Relaxed crystal structures

AsNS2F6 (C2/m), relaxed in rev-vdW-DF2:
{"group": "C2/m", "cell": {"a": 9.468, "b": 6.385, "c": 5.283, "beta": 91.12}, "sites": [["As", "2a", 0, 0, 0], ["N", "2d", 0, 0.5, 0.5], ["S", "4i", 0.3577, 0, 0.3698], ["F", "4i", 0.1029, 0, 0.7262], ["F", "8j", 0.1104, 0.1955, 0.1341]]}

SbNS2F6 (C2/m), relaxed in rev-vdW-DF2:
{"group": "C2/m", "cell": {"a": 9.664, "b": 6.545, "c": 5.352, "beta": 90.91}, "sites": [["Sb", "2a", 0, 0, 0], ["N", "2d", 0, 0.5, 0.5], ["S", "4i", 0.3602, 0, 0.3739], ["F", "4i", 0.1102, 0, 0.7052], ["F", "8j", 0.1178, 0.2071, 0.1435]]}

NHS2F6 (Imm2), relaxed in rev-vdW-DF2:
{"group": "Imm2", "cell": {"a": 11.509, "b": 5.467, "c": 4.945}, "sites": [["N", "2a", 0, 0, 0.5], ["S", "4c", 0.1156, 0, 0.3286], ["F", "8e", 0.1836, 0.2135, 0.4873], ["F", "4d", 0, 0.2901, 0.0625], ["H", "2b", 0, 0.5, 0.0642]]}

SbS2ClF6 (Cm), relaxed in rev-vdW-DF2:
{"group": "Cm", "cell": {"a": 8.483, "b": 7.265, "c": 6.606, "beta": 99.87}, "sites": [["S", "2a", 0, 0, 0], ["S", "2a", 0.2358, 0, 0.939], ["Cl", "2a", 0.1964, 0, 0.6303], ["F", "4b", 0.9276, 0.1593, 0.8419], ["F", "4b", 0.1153, 0.2123, 0.2379], ["Sb", "2a", 0.5952, 0, 0.2781], ["F", "2a", 0.6228, 0, 0.991], ["F", "2a", 0.8219, 0, 0.3818]]}

SbS2ClF6 (P1), relaxed in rev-vdW-DF2:
{"group": "P1", "cell": {"a": 4.628, "b": 6.09, "c": 7.127, "alpha": 102.88, "beta": 104.54, "gamma": 81.26}, "sites": [["S", "1a", 0.98, 0.02, 0], ["S", "1a", 0.0128, 0.3241, 0.9206], ["Cl", "1a", 0.1396, 0.2487, 0.6609], ["F", "1a", 0.6311, -0.0268, 0.9285], ["F", "1a", 0.0362, 0.85, 0.7834], ["F", "1a", 0.8782, 0.231, 0.2001], ["F", "1a", 0.549, 0.9952, 0.4107], ["Sb", "1a", 0.6454, 0.671, 0.3822], ["F", "1a", 0.5028, 0.6402, 1.0995], ["F", "1a", 1.0547, 0.7, 0.3529]]}

BS2ClF6 (P1), relaxed in rev-vdW-DF2:
{"group": "P1", "cell": {"a": 6.418, "b": 5.787, "c": 6.46, "alpha": 70.7, "beta": 71.23, "gamma": 51.25}, "sites": [["S", "1a", 0.979, 0.021, 0], ["S", "1a", 0.2472, 0.1379, 0.8761], ["Cl", "1a", 0.128, 0.3967, 0.5832], ["F", "1a", 0.7076, 0.3164, 0.9188], ["F", "1a", 0.0405, 0.8589, 0.8094], ["F", "1a", 0.7615, 0.3039, 0.3257], ["F", "1a", 0.3487, 0.7406, 0.2361], ["B", "1a", 0.5928, 0.6209, 0.3131], ["F", "1a", 0.7235, 0.7463, 0.1535], ["F", "1a", 0.5267, 0.6932, 0.519]]}

NHS2F6 (P1), relaxed in rev-vdW-DF2:
{"group": "P1", "cell": {"a": 6.325, "b": 5.327, "c": 5.056, "alpha": 101.38, "beta": 76.66, "gamma": 69.38}, "sites": [["N", "1a", 0, 0, 0], ["S", "1a", 0.2043, 0.9679, 0.7264], ["S", "1a", 0.737, 0.1318, 0.9877], ["F", "1a", 0.2675, 0.2309, 0.8338], ["F", "1a", 0.4179, 0.757, 0.8097], ["F", "1a", 0.6297, 0.4523, 0.1886], ["F", "1a", 0.6199, 1.0307, 0.2407], ["F", "1a", -0.0806, 0.2667, 0.6456], ["F", "1a", 0.9822, 0.6453, 0.4786], ["H", "1a", 0.9551, 0.4939, 0.5419]]}

NHS2F6 (P1), relaxed in r2SCAN+D4:
{"group": "P1", "cell": {"a": 6.21, "b": 5.235, "c": 4.948, "alpha": 102.4, "beta": 78.94, "gamma": 69.08}, "sites": [["N", "1a", 0, 0, 0], ["S", "1a", 0.1908, 0.9773, 0.7237], ["S", "1a", 0.731, 0.1219, 0.9974], ["F", "1a", 0.2492, 0.2468, 0.8307], ["F", "1a", 0.4163, 0.7705, 0.8007], ["F", "1a", 0.6197, 0.4446, 0.1975], ["F", "1a", 0.6325, 0.0145, 0.2494], ["F", "1a", 0.8905, 0.2791, 0.6553], ["F", "1a", 0.9914, 0.623, 0.4606], ["H", "1a", 0.9462, 0.4872, 0.5346]]}

(NS2F4)(BrF2) (P1), relaxed in rev-vdW-DF2:
{"group": "P1", "cell": {"a": 7.058, "b": 7.269, "c": 4.618, "alpha": 88.9, "beta": 71.41, "gamma": 56.44}, "sites": [["N", "1a", 0, 0, 0], ["S", "1a", 0.241, 0.8783, 0.6984], ["S", "1a", 0.7506, 0.1151, 0.9499], ["F", "1a", 0.3753, 0.973, 0.7921], ["F", "1a", 0.3948, 0.6419, 0.7994], ["F", "1a", 0.5959, 0.3401, 0.2099], ["F", "1a", 0.635, 0.001, 0.1669], ["F", "1a", 0.0008, 0.2263, 0.5246], ["F", "1a", 0.9905, 0.7821, 0.5525], ["Br", "1a", -0.0037, 0.5008, 0.5434]]}
